Relaxed structures from a DFT study of interstitial H near the interface of Al2O3 on GaN(0001)

They can include metastable forms and reference structures, such as a clean host or a free molecule. Learned potentials proposed many of the starting structures, and made any amorphous part.

A periodic cell (Al52Ga75H5N75O79, charge +1), relaxed in r2SCAN:
286
Lattice="11.4785 0 0 -0.4415 11.47 0 -0.3313 -0.3754 23.6772" pbc="T T T"
N 7.861 5.497 0.038
N 0.795 10.087 0.038
N 8.741 2.457 0.113
N 2.527 4.004 0.075
N 10.954 4.784 0.126
N 6.542 0.172 0.231
N 0.337 1.686 0.191
N 4.75 6.263 0.169
N 6.964 8.553 0.15
N 3.906 9.364 0.189
N 1.685 7.06 0.25
N 10.045 7.832 0.295
N 9.156 10.889 0.288
Ga 5.162 1.483 0.668
Ga 2.159 2.194 0.697
Ga 7.355 3.737 0.673
Ga 4.313 4.466 0.748
Ga 2.546 10.627 0.741
Ga 10.476 3.007 0.77
Ga 1.226 5.24 0.797
Ga 9.576 6.002 0.802
Ga 6.557 6.75 0.77
Ga 3.483 7.571 0.814
Ga 0.344 8.355 0.831
Ga 5.672 9.828 0.823
Ga 10.968 11.336 0.797
Ga 8.302 0.732 0.852
Ga 8.684 9.084 0.885
N 5.19 1.44 2.662
N 2.114 2.2 2.67
N 10.505 2.969 2.724
N 7.399 3.727 2.676
N 4.309 4.487 2.712
N 1.23 5.258 2.741
N 6.534 6.787 2.732
N 2.545 10.62 2.709
N 10.957 11.372 2.743
N 8.292 0.691 2.782
N 9.614 6.012 2.753
N 3.442 7.559 2.751
N 0.358 8.327 2.768
N 8.726 9.091 2.809
N 5.655 9.854 2.761
Ga 3.436 0.937 3.333
Ga 5.643 3.213 3.328
Ga 6.511 0.184 3.364
Ga 0.357 1.695 3.355
Ga 8.729 2.484 3.369
Ga 2.552 3.972 3.355
Ga 10.945 4.746 3.382
Ga 7.842 5.497 3.356
Ga 4.767 6.27 3.352
Ga 1.679 7.037 3.381
Ga 10.059 7.8 3.38
Ga 6.96 8.567 3.403
Ga 3.876 9.353 3.36
Ga 0.8 10.109 3.396
Ga 9.183 10.883 3.396
N 6.524 0.179 5.32
N 3.429 0.936 5.298
N 0.35 1.686 5.322
N 8.743 2.466 5.332
N 5.646 3.22 5.293
N 2.544 3.972 5.319
N 10.945 4.743 5.341
N 7.85 5.512 5.311
N 4.765 6.284 5.309
N 1.675 7.028 5.33
N 10.061 7.801 5.334
N 3.88 9.346 5.314
N 0.792 10.096 5.348
N 6.975 8.585 5.351
N 9.191 10.879 5.352
Ga 5.19 1.445 5.942
Ga 7.407 3.736 5.945
Ga 4.318 4.494 5.919
Ga 6.535 6.792 5.945
Ga 3.439 7.56 5.94
Ga 2.565 10.624 5.942
Ga -0.081 -0.09 5.984
Ga 8.293 0.678 5.961
Ga 2.106 2.193 5.971
Ga 10.512 2.958 5.975
Ga 1.23 5.249 5.976
Ga 9.611 6.018 5.956
Ga 0.349 8.296 5.953
Ga 8.752 9.089 5.972
Ga 5.643 9.865 5.953
N 8.303 0.665 7.926
N 5.176 1.446 7.896
N 2.089 2.185 7.946
N 10.522 2.944 7.949
N 7.411 3.74 7.899
N 4.312 4.506 7.868
N 9.607 6.018 7.911
N 6.546 6.816 7.894
N 3.433 7.567 7.895
N 0.354 8.271 7.908
N 8.779 9.096 7.936
N 5.645 9.879 7.907
N 2.568 10.622 7.894
N -0.05 -0.117 7.965
N 1.222 5.242 7.953
Ga 6.513 0.2 8.546
Ga 8.732 2.459 8.529
Ga 5.633 3.232 8.497
Ga 2.575 3.966 8.536
Ga 4.775 6.294 8.48
Ga 6.988 8.616 8.512
Ga 3.882 9.352 8.53
Ga 0.843 10.033 8.489
Ga 3.424 0.923 8.572
Ga 0.343 1.657 8.63
Ga 10.908 4.751 8.561
Ga 7.843 5.528 8.55
Ga 1.69 7.031 8.56
Ga 10.072 7.782 8.573
Ga 9.21 10.883 8.579
N 5.618 3.253 10.427
N 4.787 6.32 10.406
N 7.001 8.68 10.449
N 6.465 0.256 10.508
N 3.375 0.916 10.534
N 8.722 2.477 10.469
N 2.602 3.955 10.503
N 10.872 4.787 10.543
N 7.81 5.542 10.518
N 10.072 7.765 10.536
N 3.856 9.373 10.476
N 0.925 9.846 10.483
N 1.721 6.987 10.551
H 0.063 10.367 10.578
N 9.211 10.912 10.553
N 0.304 1.684 10.667
Ga 7.369 3.737 11.046
Ga 1.236 5.191 11.004
Ga 10.431 3.022 11.133
Ga 4.374 4.561 11.067
Ga 6.511 6.879 11.067
Ga 3.499 7.582 11.082
Ga 8.78 9.114 11.105
Ga 5.633 9.919 11.064
Ga 8.217 0.715 11.162
Ga 5.121 1.53 11.167
Ga 2.123 2.212 11.219
Ga 2.566 10.615 11.22
Ga 9.519 6.039 11.276
Ga 0.349 8.128 11.263
Ga 11.055 0.183 11.626
H 8.427 0.65 12.693
O 1.09 5.013 12.834
O 6.582 7.401 12.829
O 4.762 1.934 12.944
O 7.302 3.352 12.863
O 4.77 4.778 12.912
O 3.885 7.52 12.883
O 9.084 8.969 12.931
O 5.331 10.018 12.877
O 1.818 2.428 13.048
O 10.381 2.982 13.076
O 9.036 6.142 13.136
O -0.254 10.744 13.076
O 2.542 10.825 13.092
O 0.232 7.841 13.165
Al 5.592 3.304 13.747
Al 8.134 7.678 13.668
Al 0.499 3.584 13.803
Al 5.294 8.4 13.81
Al 8.701 2.903 13.897
Al 4.039 6.077 13.908
Al 0.845 6.362 13.947
Al 4.159 10.913 13.946
Al 10.558 9.167 14.115
Al 1.147 11.153 14.342
Al 2.848 2.394 14.52
O 8.648 1.325 14.749
O 2.441 6.187 14.747
O -0.285 5.218 14.83
Al 9.344 5.741 14.922
O 6.966 8.633 14.851
O 5.529 0.489 15.016
O 4.124 3.583 14.994
O 4.255 9.438 14.973
O 5.084 6.87 15.056
O 9.66 7.638 15.101
O 3.04 0.728 15.208
O 0.403 0.78 15.185
O 6.662 2.981 15.215
O 8.971 4.025 15.178
O 0.688 9.616 15.214
O 9.435 10.254 15.218
Al 10.13 0.509 15.408
O 1.368 3.135 15.351
Al 7.021 1.18 15.602
O 7.531 5.956 15.643
Al 7.953 9.649 15.95
Al 6.499 7.327 16.128
Al 7.454 4.234 16.286
Al 4.502 0.85 16.515
Al 2.436 6.511 16.491
Al 0.626 1.998 16.647
Al -0.144 5.102 16.643
O 7.257 11.107 16.567
Al 4.33 3.967 16.725
Al 4.078 9.175 16.666
O 10.318 1.488 16.846
O 0.74 6.572 16.834
O 2.6 8.232 16.823
Al 0.965 9.063 16.88
O 9.733 5.836 16.95
Al 9.613 7.619 17.039
O 7.962 8.275 17.079
O 6.149 1.454 17.214
O 3.804 2.371 17.281
O 5.329 8.064 17.349
O 5.913 4.532 17.357
O 3.209 5.219 17.402
O 10.75 8.923 17.431
O 0.038 3.592 17.506
O 3.982 10.766 17.465
O 8.497 3.837 17.768
Al 9.53 2.469 18.046
Al 7.138 0.376 18.092
O 1.503 1.394 18.113
O 1.544 9.847 18.459
Al 9.054 5.372 18.7
O 8.485 1.195 18.773
Al 3.306 2.326 18.981
O 9.688 7.227 18.994
Al 5.068 7.683 19.065
Al 10.269 9.325 19.118
Al 1.533 -0.022 19.197
Al 5.888 4.644 19.194
O 5.903 10.799 19.259
O -0.633 11.037 19.308
Al 0.312 3.484 19.384
O 2.139 3.681 19.355
O 10.704 4.973 19.437
Al 2.92 5.33 19.375
O 4.64 6.014 19.407
O 1.659 6.648 19.437
O 3.739 8.817 19.418
O 8.676 10.133 19.352
Al 4.09 10.656 19.37
O 10.558 2.216 19.497
O 3.39 0.603 19.596
Al 1.935 8.451 19.648
Al 9.862 0.514 19.689
O 4.814 3.271 19.665
O 7.529 5.214 19.702
Al -0.207 6.676 19.823
O 6.496 8.099 19.937
Al 7.112 9.692 19.872
O 0.105 8.509 20.077
O 1.58 -0.284 21.134
O 6.732 2.085 21.343
O 0.532 3.634 21.307
O 3.038 5.147 21.3
O 3.973 10.621 21.326
O 9.326 0.635 21.419
O 3.402 2.288 21.543
O 5.801 4.774 21.528
O 2.034 8.645 21.469
Al 5.241 2.94 21.555
O 8.959 3.86 21.579
O 10.777 6.32 21.559
O 7.24 9.761 21.64
Al 3.16 0.458 21.677
Al 7.598 5.133 21.65
O 8.018 6.922 21.726
O 4.826 7.643 21.74
O 10.023 9.265 21.742
Al 0.473 9.593 21.768
Al 8.345 2.136 21.903
Al 2.232 3.648 21.861
Al 10.603 4.52 21.924
Al 6.629 8.07 21.889
Al 4.475 5.897 21.986
Al 3.66 9.002 22.012
Al 9.624 7.529 22.147
Al 8.763 10.481 22.147
H -0.019 1.289 22.847
H 6.25 -0.232 22.887
H 1.35 6.712 22.907
N 5.261 2.864 23.648
N 3.093 0.511 23.65

A periodic cell (Al52Ga75H5N75O79, net moment 1 μB), relaxed in r2SCAN:
286
Lattice="11.4785 0 0 -0.4415 11.47 0 -0.3313 -0.3754 23.6772" pbc="T T T"
N 7.867 5.497 0.026
N 0.795 10.09 0.026
N 8.744 2.459 0.097
N 2.527 4.004 0.069
N 10.956 4.787 0.11
N 6.966 8.555 0.144
N 6.543 0.172 0.221
N 0.338 1.689 0.173
N 4.751 6.266 0.158
N 1.69 7.062 0.241
N 3.909 9.367 0.187
N 10.049 7.832 0.279
N 9.158 10.888 0.273
Ga 5.164 1.486 0.655
Ga 2.158 2.195 0.689
Ga 7.36 3.738 0.662
Ga 4.314 4.466 0.736
Ga 2.546 10.628 0.737
Ga 8.307 0.735 0.836
Ga 10.479 3.01 0.755
Ga 1.226 5.241 0.787
Ga 9.581 6.004 0.792
Ga 6.562 6.747 0.755
Ga 3.486 7.574 0.811
Ga 0.345 8.357 0.816
Ga 5.674 9.829 0.821
Ga 10.968 11.341 0.783
Ga 8.691 9.084 0.872
N 5.191 1.445 2.643
N 2.114 2.202 2.658
N 10.508 2.971 2.707
N 7.401 3.727 2.661
N 4.311 4.483 2.696
N 1.231 5.259 2.728
N 9.619 6.014 2.741
N 6.541 6.78 2.712
N 2.547 10.621 2.709
N 10.958 11.377 2.726
N 8.298 0.694 2.761
N 3.444 7.562 2.756
N 0.358 8.33 2.75
N 8.736 9.091 2.793
N 5.655 9.854 2.765
Ga 6.518 0.198 3.339
Ga 3.439 0.945 3.319
Ga 0.358 1.698 3.35
Ga 5.647 3.215 3.321
Ga 2.553 3.974 3.348
Ga 7.85 5.493 3.349
Ga 4.777 6.26 3.33
Ga 8.735 2.486 3.358
Ga 10.947 4.746 3.376
Ga 1.668 7.038 3.367
Ga 10.066 7.799 3.379
Ga 6.975 8.556 3.376
Ga 3.876 9.356 3.365
Ga 0.791 10.11 3.38
Ga 9.186 10.885 3.386
N 6.536 0.2 5.289
N 3.432 0.948 5.283
N 0.355 1.688 5.312
N 8.751 2.469 5.316
N 5.653 3.216 5.285
N 2.547 3.98 5.311
N 10.948 4.741 5.332
N 7.859 5.508 5.303
N 4.781 6.264 5.284
N 1.654 7.029 5.317
N 10.076 7.799 5.331
N 6.998 8.565 5.319
N 0.776 10.1 5.329
N 9.191 10.877 5.338
N 3.881 9.349 5.366
Ga 5.194 1.446 5.941
Ga 7.416 3.731 5.945
Ga 4.323 4.481 5.92
Ga 6.544 6.781 5.937
Ga 3.428 7.495 5.872
Ga 5.716 9.882 5.868
Ga 2.514 10.663 5.912
Ga 11.391 -0.083 5.991
Ga 8.306 0.687 5.954
Ga 2.106 2.203 5.972
Ga 10.516 2.958 5.975
Ga 1.224 5.247 5.981
Ga 9.619 6.016 5.959
Ga 0.35 8.315 5.982
Ga 8.768 9.084 5.966
N 5.706 9.89 7.846
N 8.303 0.667 7.91
N 5.176 1.44 7.893
N 2.106 2.187 7.939
N 10.525 2.945 7.94
N 7.42 3.733 7.897
N 4.318 4.502 7.868
N 9.614 6.016 7.913
N 6.546 6.806 7.886
N 3.429 7.525 7.854
N 0.359 8.311 7.941
N 8.78 9.084 7.92
N 2.541 10.624 7.906
N -0.061 -0.101 7.952
N 1.223 5.254 7.956
Ga 3.927 9.335 7.975
Ga 6.525 0.214 8.548
Ga 8.745 2.449 8.541
Ga 5.642 3.228 8.5
Ga 2.574 3.971 8.545
Ga 4.784 6.28 8.49
Ga 7.005 8.595 8.509
Ga 3.431 0.928 8.602
Ga 0.355 1.667 8.637
Ga 10.908 4.741 8.578
Ga 7.852 5.518 8.554
Ga 1.672 7.046 8.576
Ga 10.074 7.779 8.587
Ga 0.792 10.076 8.626
Ga 9.202 10.876 8.577
H 3.371 9.473 9.796
N 5.632 3.249 10.427
N 4.773 6.323 10.413
N 6.975 8.662 10.44
N 6.476 0.241 10.494
N 8.733 2.445 10.481
N 2.598 3.978 10.511
N 7.811 5.531 10.519
N 10.066 7.751 10.545
N 9.209 10.884 10.526
N 3.388 0.924 10.567
N 0.344 1.637 10.641
N 10.867 4.739 10.556
N 1.685 7.026 10.562
N 0.798 10.026 10.599
N 3.78 9.379 10.722
Ga 1.21 5.209 11.006
Ga 10.467 2.927 11.145
Ga 7.391 3.717 11.053
Ga 4.378 4.549 11.071
Ga 6.509 6.861 11.073
Ga 8.769 9.107 11.094
Ga 5.648 9.928 11.064
Ga 8.275 0.666 11.177
Ga 5.147 1.523 11.177
Ga 2.113 2.232 11.228
Ga 3.458 7.516 11.152
Ga 9.531 6.016 11.282
Ga 0.329 8.238 11.269
Ga -0.532 11.28 11.313
Ga 2.451 10.689 11.351
H 8.279 0.599 12.71
O 1.091 5.045 12.841
O 6.586 7.377 12.835
O 4.819 1.935 12.947
O 7.316 3.379 12.881
O 4.779 4.771 12.91
O 3.873 7.455 12.933
O 9.071 8.971 12.925
O 5.341 9.957 12.88
O 1.829 2.479 13.075
O 10.38 3.009 13.085
O 9.027 6.134 13.143
O -0.241 10.724 13.108
O 0.228 7.875 13.184
O 2.555 10.879 13.197
Al 5.604 3.316 13.739
Al 8.143 7.676 13.669
Al 0.481 3.612 13.799
Al 5.296 8.333 13.823
Al 8.721 2.908 13.887
Al 0.827 6.39 13.949
Al 4.014 6.008 13.966
Al 4.204 10.849 13.951
Al 10.565 9.221 14.08
Al 1.11 11.193 14.361
Al 2.795 2.457 14.587
O 8.615 1.337 14.753
O -0.31 5.246 14.827
O 2.405 6.192 14.79
Al 9.325 5.737 14.924
O 6.958 8.607 14.862
O 5.485 0.472 15.028
O 4.084 3.664 15.003
O 4.262 9.389 14.985
O 5.086 6.823 15.08
O 9.642 7.632 15.11
O 0.362 0.83 15.166
O 6.613 2.988 15.24
O 8.965 4.011 15.195
O 9.422 10.251 15.222
O 2.967 0.822 15.308
O 0.698 9.671 15.261
Al 10.099 0.511 15.38
O 1.306 3.193 15.389
Al 6.984 1.18 15.596
O 7.526 5.939 15.657
Al 7.944 9.637 15.952
Al 6.498 7.308 16.143
Al 7.45 4.223 16.3
Al 4.453 0.857 16.518
Al 2.393 6.496 16.535
Al 0.587 1.974 16.648
Al -0.175 5.044 16.629
O 7.228 11.095 16.555
Al 4.342 3.992 16.742
Al 4.056 9.153 16.677
O 10.288 1.422 16.865
O 0.726 6.466 16.939
O 2.559 8.225 16.853
Al 0.968 9.141 16.91
O 9.718 5.824 16.964
Al 9.619 7.611 17.027
O 7.963 8.268 17.092
O 6.119 1.442 17.214
O 3.805 2.403 17.3
O 5.919 4.546 17.384
O 3.228 5.236 17.435
O 5.316 8.051 17.356
O 10.763 8.908 17.444
O -0.063 3.539 17.522
O 3.954 10.755 17.458
O 8.486 3.823 17.783
Al 9.544 2.466 18.043
Al 7.128 0.374 18.081
O 1.473 1.396 18.118
O 1.553 9.875 18.489
Al 9.056 5.365 18.7
O 8.468 1.196 18.771
Al 3.316 2.345 18.998
O 9.695 7.228 19.006
Al 5.064 7.681 19.073
Al 10.255 9.301 19.129
Al 1.514 -0.005 19.215
Al 5.893 4.652 19.215
O 5.888 10.796 19.247
O 2.125 3.685 19.347
O 8.664 10.126 19.341
O -0.644 11.018 19.322
Al 0.299 3.461 19.392
Al 2.92 5.329 19.381
O 4.643 6.018 19.44
O 3.738 8.817 19.418
Al 4.074 10.659 19.357
O 10.544 2.195 19.52
O 10.7 4.96 19.457
O 1.674 6.651 19.468
O 3.387 0.617 19.593
Al 9.844 0.499 19.676
O 4.812 3.282 19.679
O 7.535 5.222 19.709
Al 1.937 8.454 19.654
Al -0.194 6.668 19.811
O 6.496 8.097 19.935
Al 7.098 9.694 19.863
O 0.113 8.506 20.078
O 1.573 -0.269 21.137
O 6.731 2.086 21.334
O 0.532 3.618 21.309
O 3.038 5.138 21.302
O 3.969 10.627 21.317
O 9.313 0.627 21.408
O 3.399 2.29 21.538
O 5.807 4.778 21.525
O 2.037 8.66 21.471
Al 5.243 2.943 21.559
O 8.96 3.86 21.571
Al 7.605 5.136 21.65
O 10.788 6.322 21.553
O 7.231 9.765 21.632
Al 3.159 0.463 21.673
O 8.02 6.927 21.721
O 4.825 7.65 21.738
O 10.018 9.265 21.724
Al 0.471 9.599 21.759
Al 8.347 2.135 21.886
Al 2.229 3.644 21.863
Al 10.605 4.522 21.905
Al 6.63 8.073 21.884
Al 4.475 5.901 21.972
Al 3.662 9.011 22.011
Al 9.63 7.527 22.132
Al 8.757 10.478 22.135
H -0.014 1.293 22.828
H 6.25 -0.239 22.878
H 1.361 6.713 22.898
N 3.094 0.512 23.642
N 5.263 2.867 23.632

A periodic cell (Al52Ga75H5N75O79, net moment 1 μB), relaxed in r2SCAN:
286
Lattice="11.4785 0 0 -0.4415 11.47 0 -0.3313 -0.3754 23.6772" pbc="T T T"
N 7.862 5.5 0.035
N 0.795 10.09 0.03
N 8.741 2.46 0.102
N 2.526 4.01 0.075
N 10.953 4.79 0.123
N 6.964 8.554 0.145
N 6.541 0.175 0.219
N 0.336 1.692 0.181
N 4.749 6.266 0.163
N 1.684 7.066 0.245
N 3.906 9.366 0.184
N 10.046 7.834 0.287
N 9.155 10.889 0.279
Ga 5.162 1.487 0.664
Ga 2.16 2.199 0.692
Ga 7.356 3.741 0.669
Ga 4.312 4.472 0.747
Ga 2.546 10.629 0.738
Ga 8.3 0.736 0.841
Ga 10.474 3.013 0.762
Ga 1.225 5.248 0.798
Ga 9.575 6.008 0.802
Ga 6.555 6.753 0.769
Ga 3.482 7.574 0.813
Ga 0.343 8.361 0.829
Ga 5.672 9.832 0.817
Ga 10.968 11.341 0.789
Ga 8.685 9.084 0.88
N 5.192 1.455 2.651
N 2.115 2.217 2.658
N 10.502 2.987 2.711
N 7.399 3.742 2.668
N 4.31 4.502 2.708
N 1.23 5.277 2.739
N 6.532 6.798 2.728
N 3.438 7.571 2.749
N 2.545 10.633 2.701
N 10.956 11.387 2.731
N 8.289 0.704 2.766
N 9.614 6.028 2.751
N 0.357 8.342 2.763
N 8.726 9.098 2.801
N 5.655 9.865 2.752
Ga 3.437 0.954 3.324
Ga 0.357 1.715 3.341
Ga 5.644 3.229 3.325
Ga 6.511 0.196 3.358
Ga 8.729 2.496 3.362
Ga 2.551 3.991 3.355
Ga 10.944 4.763 3.382
Ga 7.843 5.511 3.359
Ga 4.765 6.285 3.357
Ga 1.675 7.057 3.393
Ga 10.063 7.815 3.39
Ga 6.96 8.579 3.403
Ga 3.877 9.365 3.358
Ga 0.799 10.124 3.393
Ga 9.178 10.894 3.383
N 6.522 0.195 5.306
N 3.434 0.967 5.278
N 0.352 1.724 5.293
N 8.743 2.485 5.318
N 5.649 3.245 5.284
N 2.543 4.005 5.313
N 10.945 4.769 5.334
N 7.853 5.535 5.31
N 4.761 6.308 5.311
N 1.665 7.061 5.342
N 10.072 7.825 5.341
N 6.975 8.601 5.345
N 3.88 9.364 5.306
N 0.79 10.127 5.339
N 9.18 10.894 5.327
Ga 11.382 -0.049 5.948
Ga 5.196 1.468 5.934
Ga 7.412 3.755 5.945
Ga 4.319 4.517 5.924
Ga 2.57 10.655 5.93
Ga 8.291 0.696 5.954
Ga 2.108 2.221 5.96
Ga 10.511 2.985 5.971
Ga 1.226 5.278 5.988
Ga 9.615 6.042 5.966
Ga 6.533 6.811 5.952
Ga 3.432 7.583 5.954
Ga 0.351 8.341 5.993
Ga 8.753 9.107 5.975
Ga 5.642 9.883 5.954
N -0.095 -0.035 7.887
N 8.298 0.685 7.908
N 5.196 1.478 7.878
N 2.101 2.224 7.921
N 10.516 2.982 7.93
N 7.421 3.761 7.893
N 4.317 4.534 7.869
N 9.613 6.045 7.916
N 6.543 6.834 7.896
N 3.418 7.593 7.906
N 8.779 9.106 7.927
N 5.643 9.896 7.903
N 2.583 10.672 7.862
N 1.215 5.283 7.959
N 0.36 8.363 7.962
Ga 6.518 0.22 8.548
Ga 8.739 2.469 8.532
Ga 5.643 3.258 8.497
Ga 2.575 4.001 8.539
Ga 4.767 6.324 8.494
Ga 6.99 8.635 8.519
Ga 3.868 9.385 8.527
Ga 0.816 10.188 8.476
Ga 3.446 0.969 8.559
Ga 0.348 1.706 8.615
Ga 10.904 4.771 8.582
Ga 7.845 5.547 8.553
Ga 1.669 7.076 8.602
Ga 10.079 7.806 8.605
Ga 9.206 10.899 8.565
N 5.641 3.283 10.422
N 4.774 6.35 10.417
N 0.914 10.486 10.37
N 6.498 0.261 10.499
N 3.468 1.007 10.509
N 8.735 2.46 10.471
N 2.621 3.972 10.502
N 7.785 5.529 10.515
N 7.003 8.684 10.453
N 3.85 9.391 10.474
N 9.239 10.893 10.518
N 0.338 1.719 10.613
N 10.865 4.761 10.564
N 1.701 6.963 10.583
N 10.023 7.7 10.555
H 0.73 9.539 10.779
Ga 1.231 5.16 11.03
Ga 10.457 2.959 11.141
Ga 7.389 3.722 11.051
Ga 4.387 4.58 11.064
Ga 6.507 6.889 11.069
Ga 3.467 7.605 11.105
Ga 8.798 9.115 11.106
Ga 5.642 9.931 11.059
Ga 8.289 0.673 11.166
Ga 5.185 1.561 11.168
Ga 2.139 2.222 11.188
Ga 2.635 10.722 11.182
Ga -0.082 -0.091 11.296
Ga 9.483 5.983 11.285
Ga 0.258 7.947 11.485
H 8.335 0.611 12.7
O 6.592 7.39 12.838
O 7.314 3.354 12.874
O 4.785 4.774 12.914
O 1.097 4.963 12.868
O 3.886 7.508 12.899
O 9.097 8.943 12.935
O 5.341 9.998 12.876
O 4.796 1.935 12.951
O 1.839 2.395 13.038
O -0.22 10.685 13.048
O 10.38 2.965 13.083
O 9.01 6.097 13.149
O 2.575 10.857 13.066
O 0.156 7.694 13.373
Al 8.15 7.66 13.68
Al 5.608 3.304 13.75
Al 0.502 3.509 13.8
Al 5.303 8.383 13.809
Al 8.716 2.88 13.89
Al 4.05 6.06 13.915
Al 4.17 10.892 13.938
Al 0.849 6.246 14.057
Al 10.582 9.186 14.087
Al 1.136 11.145 14.276
Al 2.869 2.377 14.508
O 8.645 1.308 14.753
O 2.472 6.124 14.783
O -0.317 5.123 14.861
Al 9.318 5.703 14.929
O 6.963 8.615 14.864
O 5.534 0.458 15.019
O 4.128 3.58 14.996
O 4.246 9.416 14.97
O 0.402 0.782 15.138
O 5.09 6.856 15.064
O 9.583 7.59 15.128
O 3.046 0.723 15.215
O 6.642 2.957 15.233
O 8.946 3.988 15.197
O 0.712 9.643 15.224
O 9.448 10.227 15.222
Al 10.137 0.487 15.368
O 1.385 3.107 15.359
Al 7.02 1.159 15.598
O 7.512 5.916 15.689
Al 7.961 9.627 15.951
Al 6.498 7.31 16.136
Al 7.446 4.195 16.308
Al 4.497 0.826 16.504
Al 2.44 6.473 16.518
Al 0.636 1.949 16.625
O 7.259 11.083 16.564
Al 4.339 3.943 16.727
Al -0.173 5.035 16.656
Al 4.066 9.149 16.659
O 10.334 1.417 16.843
O 0.748 6.473 16.83
O 2.582 8.203 16.837
Al 0.975 9.095 16.875
O 9.726 5.806 16.981
Al 9.597 7.591 17.029
O 7.954 8.27 17.107
O 6.144 1.426 17.216
O 3.811 2.351 17.285
O 5.912 4.498 17.382
O 3.229 5.193 17.431
O 5.316 8.043 17.353
O 10.769 8.873 17.427
O -0.008 3.524 17.516
O 3.973 10.74 17.463
O 8.502 3.797 17.787
Al 9.57 2.441 18.027
Al 7.148 0.357 18.084
O 1.511 1.367 18.104
O 1.551 9.842 18.465
Al 9.053 5.341 18.704
O 8.497 1.175 18.761
Al 3.303 2.31 18.976
O 9.69 7.216 19.011
Al 5.065 7.67 19.069
Al 10.268 9.288 19.11
Al 1.53 -0.036 19.201
Al 5.885 4.629 19.206
O 5.905 10.783 19.253
O -0.632 11.005 19.303
Al 0.307 3.456 19.395
O 2.129 3.66 19.356
O 10.709 4.952 19.443
Al 2.923 5.307 19.375
O 4.642 6.004 19.428
O 1.664 6.632 19.437
O 3.739 8.804 19.426
O 8.68 10.111 19.35
Al 4.091 10.644 19.361
O 10.567 2.18 19.51
O 3.394 0.594 19.602
Al 1.937 8.437 19.645
Al 9.862 0.486 19.68
O 4.801 3.263 19.676
O 7.528 5.201 19.708
Al -0.203 6.659 19.819
O 6.495 8.082 19.937
Al 7.113 9.672 19.86
O 0.111 8.493 20.077
O 1.578 -0.289 21.132
O 6.729 2.081 21.339
O 0.53 3.618 21.315
O 3.036 5.135 21.299
O 3.976 10.615 21.324
O 9.32 0.622 21.411
O 5.801 4.767 21.529
O 2.035 8.639 21.468
O 3.398 2.281 21.55
Al 5.236 2.934 21.558
O 8.961 3.854 21.576
O 10.781 6.312 21.557
O 7.24 9.751 21.63
Al 3.162 0.452 21.673
Al 7.599 5.128 21.651
O 8.02 6.917 21.723
O 4.826 7.639 21.741
O 10.024 9.258 21.737
Al 0.472 9.586 21.762
Al 8.346 2.128 21.891
Al 2.231 3.639 21.865
Al 10.604 4.515 21.922
Al 6.629 8.064 21.887
Al 4.473 5.893 21.978
Al 3.66 8.998 22.008
Al 9.627 7.522 22.139
Al 8.761 10.471 22.14
H -0.018 1.296 22.837
H 6.244 -0.23 22.875
H 1.35 6.717 22.902
N 3.093 0.512 23.645
N 5.26 2.868 23.643
